Relaxed structures from a DFT study of Te on O's site in In2O3 (Ia-3)

They can include metastable forms, forms that only their symmetry keeps from distorting, and reference structures, such as a clean host or a free molecule. Many lattices were held, and may come from another functional. Learned potentials proposed many of the starting structures, and made any amorphous part.

A supercell with the defect (64 In, 95 O and 1 Te atoms), relaxed in r2SCAN:
160
Lattice="0 -10.157 -10.157 0 -10.157 10.157 -10.157 0 10.157" pbc="T T T"
In -2.195 -10.136 -7.62
In 0 -7.618 -7.271
O -0.956 -11.504 -6.375
O -1.429 -8.798 -6.046
In -2.547 -12.36 -5.089
In -0.002 -5.085 -5.072
In -0.01 -10.127 -5.037
O -1.43 -13.889 -4.131
O -3.652 -8.815 -4.113
O -0.97 -6.516 -3.752
O -4.109 -11.574 -3.749
O -1.345 -11.132 -3.64
In -2.189 -15.235 -2.534
In -2.884 -10.154 -2.544
In -2.198 -5.08 -2.541
In -5.054 -12.689 -2.203
In -0.027 -7.672 -2.22
O -3.727 -14.259 -1.435
O -6.397 -11.11 -1.45
O -1.346 -9.21 -1.414
O -0.932 -3.658 -1.381
O -0.967 -13.804 -1.345
O -4.102 -8.724 -1.344
O -3.641 -11.496 -0.98
O -1.398 -6.44 -1.015
O -1.427 -16.563 -0.948
In -5.053 -15.233 0.004
In -0.002 -15.228 0.006
In -2.527 -13.032 -0.004
In -7.563 -12.324 -0.042
In -5.059 -10.162 -0.014
In -0.002 -10.157 0.01
In -2.536 -7.941 0.004
In -2.559 -2.832 -0.027
O -6.526 -8.844 0.94
O -3.803 -6.493 0.937
O -3.632 -16.57 0.98
O -1.429 -11.49 0.975
O -1.381 -1.273 0.965
O -0.964 -18.86 1.333
O -4.087 -13.803 1.33
O -6.019 -11.578 1.339
O -0.98 -8.713 1.34
O -4.344 -3.665 1.344
O -1.331 -14.256 1.422
O -8.733 -11.012 1.358
O -3.737 -9.214 1.422
O -6.449 -6.071 1.437
Te -1.25 -4.367 1.82
In -0.002 -12.698 2.202
In -5.148 -7.709 2.167
In -9.906 -12.414 2.326
In -2.865 -15.232 2.538
In -2.197 -10.165 2.545
In -7.234 -10.155 2.559
In -3.479 -5.184 2.663
In -5.062 -12.707 2.876
In -0.014 -7.587 2.865
In -5.161 -2.502 2.914
O -1.33 -16.196 3.649
O -6.371 -14.276 3.645
O -3.736 -0.981 3.645
O -4.094 -16.665 3.745
O -0.966 -11.601 3.744
O -3.741 -11.132 3.662
O -8.821 -9.209 3.656
O -6.456 -4.133 3.69
O -9.072 -13.741 3.778
O -6.066 -8.77 3.752
O -1.391 -6.173 3.8
O -4.297 -6.638 3.852
O -3.634 -13.902 4.104
O -6.492 -11.51 4.112
O -1.445 -8.87 4.116
O -8.73 -6.433 4.12
O -3.813 -3.722 4.219
In -5.078 -20.304 5.075
In -2.54 -17.424 5.077
In -5.066 -15.241 5.072
In -7.575 -13.04 5.117
In -2.534 -12.362 5.077
In -5.076 -10.179 5.093
In -0.005 -10.15 5.069
In -7.624 -7.973 5.084
In -2.529 -7.327 5.144
In -0.007 -5.074 5.066
In -7.65 -2.879 5.078
In -5.154 -5.087 5.194
O -6.508 -16.574 6.035
O -1.43 -13.903 6.043
O -8.722 -11.495 6.065
O -3.666 -8.84 6.072
O -6.537 -6.442 6.095
O -6.036 -13.826 6.42
O -4.106 -11.597 6.428
O -9.178 -8.739 6.422
O -6.084 -3.617 6.44
O -6.42 -19.337 6.493
O -3.745 -16.205 6.515
O -8.833 -14.274 6.51
O -1.344 -11.125 6.504
O -6.418 -9.2 6.508
O -0.961 -6.485 6.471
O -3.748 -6.069 6.535
O -8.821 -4.109 6.516
In -5.082 -17.779 7.27
In -10.154 -12.696 7.275
In -5.083 -7.641 7.299
In -7.3 -15.25 7.599
In -7.953 -10.175 7.629
In -2.877 -10.161 7.621
In -7.248 -5.062 7.618
In -10.151 -17.759 7.964
In -5.091 -12.7 7.957
O -8.746 -6.148 8.615
O -8.823 -16.197 8.747
O -3.744 -14.255 8.735
O -6.405 -11.13 8.739
O -1.347 -9.164 8.708
O -6.084 -16.679 8.797
O -9.186 -11.592 8.83
O -4.106 -8.744 8.833
O -6.018 -6.504 8.83
O -9.17 -1.411 8.803
O -6.545 -13.893 9.149
O -8.731 -18.963 9.166
O -3.655 -11.49 9.189
O -8.726 -8.842 9.184
O -6.471 -3.74 9.172
In -9.93 -5.101 9.931
In -5.148 -15.244 10.104
In -0.01 -10.124 10.115
In -7.561 -7.325 10.144
In -7.643 -17.433 10.163
In -7.623 -12.354 10.165
In -5.074 -10.159 10.173
In -2.535 -7.948 10.161
O -8.726 -13.893 11.138
O -6.48 -8.827 11.136
O -8.61 -3.7 11.098
O -9.082 -6.552 11.444
O -9.2 -16.657 11.503
O -6.081 -11.549 11.507
O -8.831 -11.122 11.595
O -3.736 -9.182 11.59
O -6.369 -6.049 11.58
In -5.063 -7.611 12.363
In -7.973 -15.244 12.705
In -7.299 -10.13 12.697
In -7.916 -5.065 12.67
O -8.831 -9.154 13.802
O -9.202 -13.818 13.902
O -6.05 -8.724 13.896
O -8.728 -6.378 14.232
O -6.539 -11.475 14.282
In -7.629 -7.94 15.22
O -8.74 -11.484 16.195
O -9.187 -8.718 16.563
In -10.155 -12.678 17.412
In -7.957 -10.144 17.757
